Relaxed structures from a DFT study of the fcc Cu(111) / 3 N atoms per nm² / fcc Cu(111) junction

They can include metastable forms and reference structures, such as a clean host or a free molecule. Learned potentials proposed many of the starting structures, and made any amorphous part.

The stack (Cu120N2), relaxed in r2SCAN under constraints:
122
Lattice="8.7588 0 0 -4.3794 7.5854 0 0 0 32" pbc="T T F"
Cu 2.92 0 6.5
Cu 7.299 0 6.5
Cu 0.73 1.264 6.5
Cu 5.109 1.264 6.5
Cu -1.46 2.528 6.5
Cu 2.92 2.528 6.5
Cu 0.73 3.793 6.5
Cu 5.109 3.793 6.5
Cu -1.46 5.057 6.5
Cu 2.92 5.057 6.5
Cu -3.65 6.321 6.5
Cu 0.73 6.321 6.5
Cu 1.46 0 8.564
Cu 5.839 0 8.564
Cu -0.73 1.264 8.564
Cu 3.65 1.264 8.564
Cu 1.46 2.528 8.564
Cu 5.839 2.528 8.564
Cu -0.73 3.793 8.564
Cu 3.65 3.793 8.564
Cu -2.92 5.057 8.564
Cu 1.46 5.057 8.564
Cu -0.73 6.321 8.564
Cu 3.65 6.321 8.564
Cu 0.006 0.002 10.625
Cu 4.386 0 10.624
Cu 2.193 1.263 10.624
Cu 6.577 1.267 10.624
Cu 0.006 2.529 10.642
Cu 4.379 2.529 10.611
Cu -2.182 3.791 10.624
Cu 2.193 3.794 10.624
Cu 0.006 5.055 10.625
Cu 4.386 5.057 10.624
Cu -2.18 6.315 10.611
Cu 2.199 6.328 10.611
Cu 7.319 0.013 12.689
Cu 0.741 1.264 12.708
Cu 5.116 1.279 12.673
Cu -1.448 2.529 12.707
Cu 2.914 2.529 12.686
Cu 0.741 3.794 12.708
Cu 5.116 3.779 12.673
Cu -1.44 5.044 12.689
Cu 2.923 5.067 12.674
Cu -3.626 6.324 12.674
Cu 0.754 6.319 12.674
Cu -1.457 7.576 12.674
Cu 5.923 0.015 14.723
Cu 3.605 1.324 14.723
Cu 3.605 3.735 14.723
Cu -2.836 5.043 14.723
Cu -0.748 6.247 14.727
Cu 3.631 6.397 14.727
Cu 1.454 0.023 14.784
Cu -0.71 1.287 14.808
Cu 1.442 2.529 14.809
Cu 5.874 2.529 14.784
Cu -0.71 3.771 14.807
Cu 1.454 5.035 14.784
N 4.387 0.003 15.869
N 4.387 5.056 15.869
Cu 0.726 1.287 16.93
Cu -1.427 2.53 16.929
Cu 0.726 3.772 16.93
Cu 2.851 0.016 17.015
Cu 7.32 0.024 16.954
Cu 5.169 1.324 17.014
Cu 2.9 2.53 16.953
Cu 5.169 3.735 17.015
Cu -1.439 5.036 16.954
Cu 2.851 5.044 17.015
Cu 0.764 6.247 17.011
Cu -3.616 6.397 17.01
Cu 1.456 0.014 19.048
Cu -0.726 1.265 19.03
Cu 1.463 2.53 19.031
Cu -0.726 3.795 19.03
Cu 1.456 5.045 19.049
Cu 3.658 1.28 19.065
Cu 5.86 2.53 19.051
Cu 3.658 3.78 19.065
Cu -2.907 5.068 19.064
Cu -0.738 6.32 19.064
Cu 3.641 6.325 19.064
Cu 1.472 7.577 19.064
Cu 0.01 0.004 21.113
Cu 4.389 0.002 21.114
Cu 2.198 1.268 21.114
Cu 6.581 1.265 21.114
Cu 0.009 2.53 21.096
Cu 4.396 2.53 21.127
Cu -2.178 3.796 21.114
Cu 2.198 3.792 21.114
Cu 0.01 5.057 21.113
Cu 4.389 5.059 21.114
Cu -2.183 6.33 21.126
Cu 2.196 6.316 21.126
Cu 2.935 0.002 23.173
Cu 7.315 0.002 23.173
Cu 0.746 1.266 23.173
Cu 5.125 1.266 23.173
Cu -1.444 2.531 23.173
Cu 2.935 2.531 23.173
Cu 0.746 3.795 23.173
Cu 5.125 3.795 23.173
Cu -1.444 5.059 23.173
Cu 2.935 5.059 23.173
Cu -3.634 6.323 23.173
Cu 0.746 6.323 23.173
Cu 1.476 0.002 25.238
Cu 5.855 0.002 25.238
Cu -0.714 1.266 25.238
Cu 3.665 1.266 25.238
Cu 1.476 2.531 25.238
Cu 5.855 2.531 25.238
Cu -0.714 3.795 25.238
Cu 3.665 3.795 25.238
Cu -2.904 5.059 25.238
Cu 1.476 5.059 25.238
Cu -0.714 6.323 25.238
Cu 3.665 6.323 25.238

The stack (Cu120N2), relaxed in r2SCAN under constraints:
122
Lattice="8.7588 0 0 -4.3794 7.5854 0 0 0 32" pbc="T T F"
Cu 2.92 0 6.5
Cu 7.299 0 6.5
Cu 0.73 1.264 6.5
Cu 5.109 1.264 6.5
Cu -1.46 2.528 6.5
Cu 2.92 2.528 6.5
Cu 0.73 3.793 6.5
Cu 5.109 3.793 6.5
Cu -1.46 5.057 6.5
Cu 2.92 5.057 6.5
Cu -3.65 6.321 6.5
Cu 0.73 6.321 6.5
Cu 1.46 0 8.564
Cu 5.839 0 8.564
Cu -0.73 1.264 8.564
Cu 3.65 1.264 8.564
Cu 1.46 2.528 8.564
Cu 5.839 2.528 8.564
Cu -0.73 3.793 8.564
Cu 3.65 3.793 8.564
Cu -2.92 5.057 8.564
Cu 1.46 5.057 8.564
Cu -0.73 6.321 8.564
Cu 3.65 6.321 8.564
Cu 0.001 0.002 10.627
Cu 4.38 0.002 10.627
Cu 2.19 1.264 10.638
Cu 6.57 1.264 10.638
Cu 0.001 2.526 10.627
Cu 4.38 2.526 10.627
Cu -2.182 3.792 10.612
Cu 2.197 3.792 10.612
Cu 0.01 5.057 10.62
Cu 4.39 5.057 10.62
Cu -2.182 6.322 10.612
Cu 2.197 6.322 10.612
Cu 2.92 0.004 12.7
Cu 7.3 0.004 12.7
Cu 0.723 1.264 12.709
Cu 5.102 1.264 12.709
Cu 2.92 2.525 12.7
Cu 7.3 2.525 12.7
Cu 0.753 3.779 12.673
Cu 5.132 3.779 12.673
Cu -1.434 5.057 12.667
Cu 2.945 5.057 12.667
Cu -3.626 6.335 12.673
Cu 0.753 6.335 12.673
Cu -0.747 3.711 14.732
Cu 3.632 3.711 14.732
Cu -2.842 5.057 14.691
Cu 1.537 5.057 14.692
Cu -0.747 6.404 14.732
Cu 3.632 6.403 14.732
Cu 1.471 0.031 14.802
Cu 5.851 0.031 14.802
Cu -0.725 1.265 14.809
Cu 3.655 1.265 14.809
Cu 1.472 2.498 14.802
Cu 5.851 2.498 14.802
N 0.02 5.057 15.872
N 4.4 5.058 15.872
Cu 2.948 0.031 16.941
Cu 7.328 0.031 16.941
Cu 0.765 1.265 16.934
Cu 5.144 1.265 16.934
Cu -1.431 2.498 16.941
Cu 2.948 2.498 16.941
Cu 0.788 3.711 17.011
Cu 5.167 3.711 17.011
Cu -3.592 6.404 17.011
Cu 0.788 6.404 17.011
Cu -1.497 5.057 17.052
Cu 2.883 5.058 17.052
Cu 1.5 0.005 19.044
Cu 5.879 0.005 19.044
Cu -0.682 1.265 19.034
Cu 3.697 1.265 19.034
Cu 1.5 2.526 19.044
Cu 5.879 2.526 19.044
Cu -0.712 3.78 19.07
Cu 3.667 3.78 19.07
Cu -2.905 5.058 19.077
Cu 1.474 5.058 19.076
Cu -0.713 6.336 19.07
Cu 3.667 6.336 19.07
Cu 0.04 0.004 21.116
Cu 4.42 0.004 21.116
Cu 2.23 1.266 21.106
Cu 6.609 1.266 21.106
Cu 0.04 2.528 21.116
Cu 4.42 2.528 21.116
Cu -2.156 3.793 21.131
Cu 2.223 3.793 21.131
Cu 0.031 5.058 21.124
Cu 4.41 5.058 21.124
Cu -2.156 6.324 21.131
Cu 2.223 6.324 21.131
Cu 2.961 0.002 23.179
Cu 7.34 0.002 23.179
Cu 0.771 1.266 23.179
Cu 5.151 1.266 23.179
Cu -1.418 2.53 23.179
Cu 2.961 2.53 23.179
Cu 0.771 3.794 23.179
Cu 5.151 3.794 23.179
Cu -1.418 5.059 23.179
Cu 2.961 5.059 23.179
Cu -3.608 6.323 23.179
Cu 0.771 6.323 23.179
Cu 1.501 0.002 25.243
Cu 5.881 0.002 25.243
Cu -0.689 1.266 25.243
Cu 3.691 1.266 25.243
Cu 1.501 2.53 25.243
Cu 5.881 2.53 25.243
Cu -0.689 3.794 25.243
Cu 3.691 3.794 25.243
Cu -2.878 5.059 25.243
Cu 1.501 5.059 25.243
Cu -0.689 6.323 25.243
Cu 3.691 6.323 25.243

The stack (Cu120N2), relaxed in r2SCAN under constraints:
122
Lattice="8.7588 0 0 -4.3794 7.5854 0 0 0 32" pbc="T T F"
Cu 2.92 0 6.5
Cu 7.299 0 6.5
Cu 0.73 1.264 6.5
Cu 5.109 1.264 6.5
Cu -1.46 2.528 6.5
Cu 2.92 2.528 6.5
Cu 0.73 3.793 6.5
Cu 5.109 3.793 6.5
Cu -1.46 5.057 6.5
Cu 2.92 5.057 6.5
Cu -3.65 6.321 6.5
Cu 0.73 6.321 6.5
Cu 1.46 0 8.564
Cu 5.839 0 8.564
Cu -0.73 1.264 8.564
Cu 3.65 1.264 8.564
Cu 1.46 2.528 8.564
Cu 5.839 2.528 8.564
Cu -0.73 3.793 8.564
Cu 3.65 3.793 8.564
Cu -2.92 5.057 8.564
Cu 1.46 5.057 8.564
Cu -0.73 6.321 8.564
Cu 3.65 6.321 8.564
Cu 0.009 0 10.622
Cu 4.385 0 10.628
Cu 2.201 1.262 10.628
Cu 6.573 1.266 10.619
Cu 0.011 2.523 10.62
Cu 4.387 2.529 10.622
Cu -2.177 3.797 10.62
Cu 2.202 3.789 10.62
Cu 0.008 5.056 10.622
Cu 4.39 5.063 10.62
Cu -2.178 6.324 10.628
Cu 2.193 6.32 10.619
Cu 2.937 0.001 12.701
Cu 7.309 0.001 12.679
Cu 0.759 1.258 12.695
Cu 5.116 1.257 12.694
Cu -1.442 2.529 12.661
Cu 2.936 2.518 12.695
Cu 0.749 3.788 12.682
Cu 5.128 3.799 12.682
Cu -1.443 5.068 12.695
Cu 2.937 5.058 12.661
Cu -3.621 6.328 12.695
Cu 0.736 6.329 12.694
Cu -0.674 1.212 14.729
Cu 5.787 2.522 14.729
Cu 3.692 3.731 14.733
Cu -0.687 3.856 14.733
Cu 1.408 5.065 14.729
Cu 3.706 6.375 14.729
Cu 1.496 0.001 14.803
Cu 5.824 0.001 14.791
Cu 3.655 1.247 14.801
Cu 1.491 2.503 14.79
Cu -2.889 5.084 14.79
Cu -0.724 6.34 14.801
N -1.445 2.528 15.895
N 2.934 5.06 15.895
Cu 4.365 0.001 16.927
Cu 2.217 1.241 16.928
Cu -2.163 6.347 16.928
Cu 0.039 0.001 16.951
Cu 6.526 1.204 17.024
Cu 0.094 2.512 17.026
Cu 4.38 2.508 16.951
Cu 2.177 3.714 17.021
Cu -2.202 3.873 17.021
Cu 0 5.08 16.951
Cu 4.474 5.075 17.025
Cu 2.147 6.383 17.024
Cu 1.474 0.001 19.032
Cu 3.664 1.267 19.031
Cu -0.715 6.321 19.031
Cu 5.835 0.001 19.059
Cu -0.721 1.251 19.071
Cu 1.484 2.515 19.058
Cu 5.844 2.541 19.07
Cu -0.702 3.797 19.071
Cu 3.678 3.791 19.071
Cu 1.465 5.047 19.07
Cu -2.895 5.073 19.058
Cu 3.659 6.337 19.071
Cu 2.926 0.001 21.098
Cu 7.297 0.001 21.133
Cu 0.737 1.262 21.119
Cu 5.112 1.267 21.119
Cu -1.454 2.53 21.12
Cu 2.926 2.527 21.119
Cu 0.739 3.787 21.132
Cu 5.119 3.801 21.132
Cu -1.453 5.061 21.119
Cu 2.925 5.058 21.12
Cu -3.642 6.326 21.119
Cu 0.733 6.321 21.119
Cu 4.376 0.001 23.179
Cu 8.755 0.001 23.179
Cu 2.186 1.266 23.179
Cu 6.565 1.266 23.179
Cu -0.004 2.53 23.179
Cu 4.376 2.53 23.179
Cu 2.186 3.794 23.179
Cu 6.565 3.794 23.179
Cu -0.004 5.058 23.179
Cu 4.376 5.058 23.179
Cu -2.194 6.323 23.179
Cu 2.186 6.323 23.179
Cu 1.456 0.001 25.243
Cu 5.835 0.001 25.243
Cu 3.646 1.266 25.243
Cu 8.025 1.266 25.243
Cu 1.456 2.53 25.243
Cu 5.835 2.53 25.243
Cu -0.734 3.794 25.243
Cu 3.646 3.794 25.243
Cu 1.456 5.058 25.243
Cu 5.835 5.058 25.243
Cu -0.734 6.323 25.243
Cu 3.646 6.323 25.243

The stack (Cu120N2), relaxed in r2SCAN under constraints:
122
Lattice="8.7588 0 0 -4.3794 7.5854 0 0 0 32" pbc="T T F"
Cu 2.92 0 6.5
Cu 7.299 0 6.5
Cu 0.73 1.264 6.5
Cu 5.109 1.264 6.5
Cu -1.46 2.528 6.5
Cu 2.92 2.528 6.5
Cu 0.73 3.793 6.5
Cu 5.109 3.793 6.5
Cu -1.46 5.057 6.5
Cu 2.92 5.057 6.5
Cu -3.65 6.321 6.5
Cu 0.73 6.321 6.5
Cu 1.46 0 8.564
Cu 5.839 0 8.564
Cu -0.73 1.264 8.564
Cu 3.65 1.264 8.564
Cu 1.46 2.528 8.564
Cu 5.839 2.528 8.564
Cu -0.73 3.793 8.564
Cu 3.65 3.793 8.564
Cu -2.92 5.057 8.564
Cu 1.46 5.057 8.564
Cu -0.73 6.321 8.564
Cu 3.65 6.321 8.564
Cu 0.003 0 10.628
Cu 4.386 0 10.622
Cu 2.19 1.266 10.619
Cu 6.578 1.261 10.628
Cu 0.005 2.529 10.622
Cu 4.388 2.522 10.62
Cu -2.179 3.788 10.62
Cu 2.2 3.798 10.62
Cu 0.008 5.064 10.62
Cu 4.384 5.056 10.622
Cu -2.189 6.32 10.619
Cu 2.199 6.325 10.628
Cu 2.924 0 12.677
Cu 7.311 0 12.704
Cu 0.73 1.256 12.694
Cu 5.134 1.258 12.696
Cu -1.448 2.517 12.696
Cu 2.932 2.528 12.659
Cu 0.745 3.8 12.68
Cu 5.124 3.786 12.68
Cu -1.448 5.058 12.659
Cu 2.931 5.069 12.696
Cu -3.65 6.33 12.694
Cu 0.755 6.328 12.695
Cu 3.702 1.208 14.726
Cu 1.394 2.52 14.726
Cu -0.695 3.727 14.73
Cu 3.685 3.859 14.73
Cu 5.774 5.066 14.726
Cu -0.677 6.378 14.726
Cu 1.437 0 14.798
Cu 5.871 0 14.811
Cu 8.025 1.244 14.809
Cu 5.863 2.503 14.797
Cu 1.484 5.083 14.797
Cu 3.646 6.342 14.809
N 2.925 2.526 15.875
N -1.454 5.06 15.875
Cu 8.739 0 16.938
Cu 6.584 1.244 16.941
Cu 2.205 6.342 16.941
Cu 4.414 0.001 16.952
Cu 2.149 1.208 17.024
Cu -0.012 2.503 16.953
Cu 4.456 2.52 17.023
Cu 6.545 3.727 17.02
Cu 2.166 3.859 17.02
Cu 0.077 5.066 17.023
Cu 4.367 5.084 16.953
Cu -2.231 6.378 17.024
Cu 7.299 0.001 19.046
Cu 2.927 0.001 19.073
Cu 0.716 1.258 19.054
Cu 5.121 1.257 19.056
Cu 2.919 2.529 19.091
Cu 7.299 2.517 19.054
Cu 0.727 3.787 19.069
Cu 5.106 3.8 19.069
Cu -1.46 5.058 19.091
Cu 2.92 5.07 19.054
Cu 0.742 6.33 19.056
Cu 5.096 6.329 19.054
Cu 1.465 0.001 21.128
Cu 5.848 0.001 21.122
Cu -0.727 1.262 21.122
Cu 3.661 1.267 21.131
Cu 1.463 2.523 21.13
Cu 5.846 2.53 21.128
Cu -0.728 3.789 21.13
Cu 3.651 3.798 21.13
Cu -2.916 5.065 21.13
Cu 1.467 5.057 21.128
Cu -0.718 6.32 21.131
Cu 3.652 6.325 21.122
Cu 0.012 0.001 23.185
Cu 4.392 0.001 23.185
Cu 2.202 1.265 23.185
Cu 6.581 1.265 23.185
Cu 0.012 2.529 23.185
Cu 4.392 2.529 23.185
Cu -2.178 3.794 23.185
Cu 2.202 3.794 23.185
Cu 0.012 5.058 23.185
Cu 4.392 5.058 23.185
Cu -2.178 6.322 23.185
Cu 2.202 6.322 23.185
Cu 2.932 0.001 25.25
Cu 7.311 0.001 25.25
Cu 0.742 1.265 25.25
Cu 5.121 1.265 25.25
Cu -1.448 2.529 25.25
Cu 2.932 2.529 25.25
Cu 0.742 3.794 25.25
Cu 5.121 3.794 25.25
Cu -1.448 5.058 25.25
Cu 2.932 5.058 25.25
Cu -3.637 6.322 25.25
Cu 0.742 6.322 25.25

The stack (Cu120N2), relaxed in r2SCAN under constraints:
122
Lattice="8.7588 0 0 -4.3794 7.5854 0 0 0 32" pbc="T T F"
Cu 2.92 0 6.5
Cu 7.299 0 6.5
Cu 0.73 1.264 6.5
Cu 5.109 1.264 6.5
Cu -1.46 2.528 6.5
Cu 2.92 2.528 6.5
Cu 0.73 3.793 6.5
Cu 5.109 3.793 6.5
Cu -1.46 5.057 6.5
Cu 2.92 5.057 6.5
Cu -3.65 6.321 6.5
Cu 0.73 6.321 6.5
Cu 1.46 0 8.564
Cu 5.839 0 8.564
Cu -0.73 1.264 8.564
Cu 3.65 1.264 8.564
Cu 1.46 2.528 8.564
Cu 5.839 2.528 8.564
Cu -0.73 3.793 8.564
Cu 3.65 3.793 8.564
Cu -2.92 5.057 8.564
Cu 1.46 5.057 8.564
Cu -0.73 6.321 8.564
Cu 3.65 6.321 8.564
Cu 0.007 0.006 10.62
Cu 4.383 0 10.622
Cu 2.197 1.267 10.628
Cu 6.569 1.263 10.619
Cu 0.006 2.529 10.622
Cu 4.381 2.529 10.628
Cu -2.19 3.795 10.619
Cu 2.197 3.79 10.628
Cu 0.007 5.051 10.62
Cu 4.383 5.058 10.622
Cu -2.181 6.326 10.62
Cu 2.198 6.317 10.62
Cu 2.929 0.011 12.695
Cu 7.309 0.001 12.661
Cu 0.751 1.271 12.695
Cu 5.108 1.272 12.694
Cu -1.457 2.529 12.679
Cu 2.929 2.529 12.702
Cu 0.751 3.787 12.696
Cu 5.108 3.786 12.694
Cu 2.929 5.047 12.695
Cu -1.45 5.057 12.661
Cu -3.638 6.328 12.682
Cu 0.742 6.316 12.683
Cu 5.776 0.008 14.73
Cu -0.684 1.319 14.73
Cu -0.684 3.741 14.73
Cu 5.776 5.051 14.73
Cu 3.682 6.261 14.733
Cu -0.698 6.383 14.733
Cu 1.481 0.028 14.79
Cu 3.645 1.283 14.802
Cu 1.486 2.53 14.804
Cu 5.813 2.529 14.79
Cu 3.645 3.776 14.802
Cu 1.481 5.031 14.791
N 7.303 0.003 15.896
N -1.456 5.056 15.896
Cu 2.204 1.29 16.929
Cu 4.352 2.53 16.927
Cu 2.204 3.769 16.929
Cu 0.082 0.018 17.024
Cu 4.366 0.024 16.951
Cu 6.513 1.326 17.021
Cu 0.027 2.53 16.95
Cu 6.513 3.733 17.021
Cu 0.082 5.042 17.024
Cu 4.366 5.036 16.951
Cu 2.164 6.244 17.018
Cu -2.215 6.401 17.018
Cu 3.65 1.265 19.037
Cu 1.459 2.531 19.04
Cu 3.65 3.796 19.037
Cu 1.47 0.015 19.058
Cu -0.734 1.28 19.074
Cu 5.822 2.53 19.058
Cu -0.734 3.782 19.074
Cu 1.47 5.046 19.058
Cu 5.83 5.069 19.072
Cu -0.718 6.326 19.073
Cu 3.662 6.321 19.073
Cu 1.451 7.577 19.072
Cu 0.009 0.006 21.126
Cu 4.383 0.009 21.131
Cu 2.198 1.269 21.123
Cu 6.572 1.265 21.126
Cu 0.013 2.531 21.132
Cu 4.384 2.531 21.123
Cu -2.187 3.797 21.126
Cu 2.198 3.793 21.123
Cu 0.009 5.056 21.126
Cu 4.383 5.053 21.131
Cu -2.179 6.327 21.128
Cu 2.201 6.32 21.128
Cu 2.935 0.003 23.184
Cu 7.315 0.003 23.184
Cu 0.745 1.267 23.184
Cu 5.125 1.267 23.184
Cu -1.444 2.531 23.184
Cu 2.935 2.531 23.184
Cu 0.745 3.796 23.184
Cu 5.125 3.796 23.184
Cu -1.444 5.06 23.184
Cu 2.935 5.06 23.184
Cu -3.634 6.324 23.184
Cu 0.745 6.324 23.184
Cu 1.475 0.003 25.248
Cu 5.855 0.003 25.248
Cu -0.714 1.267 25.248
Cu 3.665 1.267 25.248
Cu 1.475 2.531 25.248
Cu 5.855 2.531 25.248
Cu -0.714 3.796 25.248
Cu 3.665 3.796 25.248
Cu -2.904 5.06 25.248
Cu 1.475 5.06 25.248
Cu -0.714 6.324 25.248
Cu 3.665 6.324 25.248

The stack (Cu120N2), relaxed in r2SCAN under constraints:
122
Lattice="8.7588 0 0 -4.3794 7.5854 0 0 0 32" pbc="T T F"
Cu 2.92 0 6.5
Cu 7.299 0 6.5
Cu 0.73 1.264 6.5
Cu 5.109 1.264 6.5
Cu -1.46 2.528 6.5
Cu 2.92 2.528 6.5
Cu 0.73 3.793 6.5
Cu 5.109 3.793 6.5
Cu -1.46 5.057 6.5
Cu 2.92 5.057 6.5
Cu -3.65 6.321 6.5
Cu 0.73 6.321 6.5
Cu 1.46 0 8.564
Cu 5.839 0 8.564
Cu -0.73 1.264 8.564
Cu 3.65 1.264 8.564
Cu 1.46 2.528 8.564
Cu 5.839 2.528 8.564
Cu -0.73 3.793 8.564
Cu 3.65 3.793 8.564
Cu -2.92 5.057 8.564
Cu 1.46 5.057 8.564
Cu -0.73 6.321 8.564
Cu 3.65 6.321 8.564
Cu 0.01 0.005 10.62
Cu 4.386 0.001 10.626
Cu 2.199 1.267 10.619
Cu 6.571 1.263 10.62
Cu 0.008 2.529 10.624
Cu 4.385 2.529 10.619
Cu -2.188 3.794 10.62
Cu 2.199 3.79 10.619
Cu 0.01 5.052 10.62
Cu 4.386 5.057 10.626
Cu -2.179 6.327 10.619
Cu 2.201 6.316 10.619
Cu 2.935 0.012 12.697
Cu 7.313 0.001 12.661
Cu 0.756 1.273 12.696
Cu 5.112 1.271 12.696
Cu -1.439 2.529 12.683
Cu 2.934 2.529 12.7
Cu 0.756 3.785 12.696
Cu 5.112 3.787 12.696
Cu 2.935 5.046 12.697
Cu -1.446 5.058 12.661
Cu -3.637 6.317 12.686
Cu 0.743 6.326 12.686
Cu 0.082 0.008 14.735
Cu 6.542 1.319 14.734
Cu 6.543 3.74 14.734
Cu 0.082 5.051 14.735
Cu 2.178 6.258 14.739
Cu -2.202 6.386 14.739
Cu 4.379 0.028 14.796
Cu 2.214 1.284 14.807
Cu 0.045 2.529 14.798
Cu 4.373 2.529 14.809
Cu 2.214 3.775 14.807
Cu 4.379 5.031 14.797
N 7.313 0.003 15.897
N -1.445 5.056 15.897
Cu 3.65 1.29 16.932
Cu 1.501 2.53 16.931
Cu 3.65 3.77 16.932
Cu 1.486 0.023 16.956
Cu 5.773 0.018 17.029
Cu -0.661 1.326 17.029
Cu 5.826 2.53 16.955
Cu -0.661 3.733 17.029
Cu 1.486 5.036 16.956
Cu 5.773 5.041 17.029
Cu 3.689 6.243 17.025
Cu -0.69 6.401 17.025
Cu 2.199 1.264 19.035
Cu 4.389 2.53 19.036
Cu 2.199 3.796 19.035
Cu 4.38 0.017 19.061
Cu 6.584 1.281 19.075
Cu 0.029 2.53 19.064
Cu -2.175 3.779 19.076
Cu 4.38 5.043 19.061
Cu 0.019 5.069 19.074
Cu -2.194 6.326 19.075
Cu 2.186 6.32 19.075
Cu -4.361 7.576 19.074
Cu 2.934 0.004 21.123
Cu 7.314 0.002 21.124
Cu 0.748 1.265 21.123
Cu 5.123 1.269 21.123
Cu -1.437 2.53 21.137
Cu 2.934 2.53 21.103
Cu 0.748 3.796 21.123
Cu 5.123 3.791 21.123
Cu -1.445 5.059 21.124
Cu 2.934 5.056 21.123
Cu -3.638 6.316 21.137
Cu 0.742 6.33 21.137
Cu 1.481 0.002 23.183
Cu 5.861 0.002 23.183
Cu -0.708 1.267 23.183
Cu 3.671 1.267 23.183
Cu 1.481 2.531 23.183
Cu 5.861 2.531 23.183
Cu -0.708 3.795 23.183
Cu 3.671 3.795 23.183
Cu -2.898 5.059 23.183
Cu 1.481 5.059 23.183
Cu -0.708 6.323 23.183
Cu 3.671 6.323 23.183
Cu 0.022 0.002 25.248
Cu 4.401 0.002 25.248
Cu 2.211 1.267 25.248
Cu 6.591 1.267 25.248
Cu 0.022 2.531 25.248
Cu 4.401 2.531 25.248
Cu -2.168 3.795 25.248
Cu 2.211 3.795 25.248
Cu 0.022 5.059 25.248
Cu 4.401 5.059 25.248
Cu -2.168 6.323 25.248
Cu 2.211 6.323 25.248

The stack (Cu120N2), relaxed in r2SCAN under constraints:
122
Lattice="8.7588 0 0 -4.3794 7.5854 0 0 0 32" pbc="T T F"
Cu 2.92 0 6.5
Cu 7.299 0 6.5
Cu 0.73 1.264 6.5
Cu 5.109 1.264 6.5
Cu -1.46 2.528 6.5
Cu 2.92 2.528 6.5
Cu 0.73 3.793 6.5
Cu 5.109 3.793 6.5
Cu -1.46 5.057 6.5
Cu 2.92 5.057 6.5
Cu -3.65 6.321 6.5
Cu 0.73 6.321 6.5
Cu 1.46 0 8.564
Cu 5.839 0 8.564
Cu -0.73 1.264 8.564
Cu 3.65 1.264 8.564
Cu 1.46 2.528 8.564
Cu 5.839 2.528 8.564
Cu -0.73 3.793 8.564
Cu 3.65 3.793 8.564
Cu -2.92 5.057 8.564
Cu 1.46 5.057 8.564
Cu -0.73 6.321 8.564
Cu 3.65 6.321 8.564
Cu 4.38 0.004 10.622
Cu 2.193 1.26 10.613
Cu 6.581 1.266 10.628
Cu 0.013 2.524 10.624
Cu 4.389 2.531 10.61
Cu -2.173 3.791 10.622
Cu 2.198 3.796 10.609
Cu 0.006 5.061 10.627
Cu 4.387 5.058 10.609
Cu -2.186 6.315 10.64
Cu 2.19 6.329 10.622
Cu -4.375 7.581 10.641
Cu 7.3 0.005 12.712
Cu 0.742 1.246 12.7
Cu 5.123 1.27 12.67
Cu -1.415 2.527 12.697
Cu 2.928 2.522 12.653
Cu 0.747 3.798 12.671
Cu 5.14 3.804 12.66
Cu -1.439 5.05 12.712
Cu 2.933 5.079 12.658
Cu 0.724 6.348 12.694
Cu 5.111 6.304 12.711
Cu -1.466 7.576 12.697
Cu 3.622 1.175 14.722
Cu 1.411 2.456 14.725
Cu 5.957 2.535 14.702
Cu 3.701 3.866 14.663
Cu 1.42 5.155 14.705
Cu 5.857 0.005 14.801
Cu -0.717 1.245 14.809
Cu -0.723 3.802 14.8
Cu -2.889 5.084 14.798
Cu -0.74 6.314 14.807
Cu 3.671 6.354 14.8
Cu -2.924 7.563 14.807
N 4.462 2.466 15.865
N 2.109 3.833 15.871
Cu 0.701 1.214 16.938
Cu 7.294 2.496 16.936
Cu -1.471 5.054 16.927
Cu -3.643 6.321 16.929
Cu 0.714 6.293 16.935
Cu -1.479 7.53 16.936
Cu 2.932 7.57 16.929
Cu 5.151 1.143 17.031
Cu 0.613 3.764 17.034
Cu 5.16 3.843 17.011
Cu 2.949 5.124 17.014
Cu 2.87 2.433 17.073
Cu 8.01 1.248 19.024
Cu -0.773 3.772 19.039
Cu 5.829 5.053 19.036
Cu -0.729 6.294 19.024
Cu 3.658 6.308 19.039
Cu 1.468 7.535 19.042
Cu -2.92 7.58 19.025
Cu 3.638 1.22 19.078
Cu 1.431 2.494 19.076
Cu 5.824 2.501 19.065
Cu 3.643 3.777 19.083
Cu 1.448 5.028 19.066
Cu 2.184 1.24 21.127
Cu 6.565 1.237 21.109
Cu -0.015 2.507 21.114
Cu 4.373 2.502 21.127
Cu 2.183 3.767 21.126
Cu 6.559 3.774 21.113
Cu -0.01 5.032 21.108
Cu 4.378 5.039 21.123
Cu -2.192 6.303 21.096
Cu 2.191 6.295 21.114
Cu 0.001 7.554 21.114
Cu 4.377 7.568 21.096
Cu 0.732 1.241 23.172
Cu 5.111 1.241 23.172
Cu 2.922 2.505 23.172
Cu 7.301 2.505 23.172
Cu 0.732 3.77 23.172
Cu 5.111 3.77 23.172
Cu -1.458 5.034 23.172
Cu 2.922 5.034 23.172
Cu 0.732 6.298 23.172
Cu 5.111 6.298 23.172
Cu -1.458 7.562 23.172
Cu 2.922 7.562 23.172
Cu 3.652 1.241 25.236
Cu 8.031 1.241 25.236
Cu 1.462 2.505 25.236
Cu 5.841 2.505 25.236
Cu -0.728 3.77 25.236
Cu 3.652 3.77 25.236
Cu 1.462 5.034 25.236
Cu 5.841 5.034 25.236
Cu -0.728 6.298 25.236
Cu 3.652 6.298 25.236
Cu -2.918 7.562 25.236
Cu 1.462 7.562 25.236
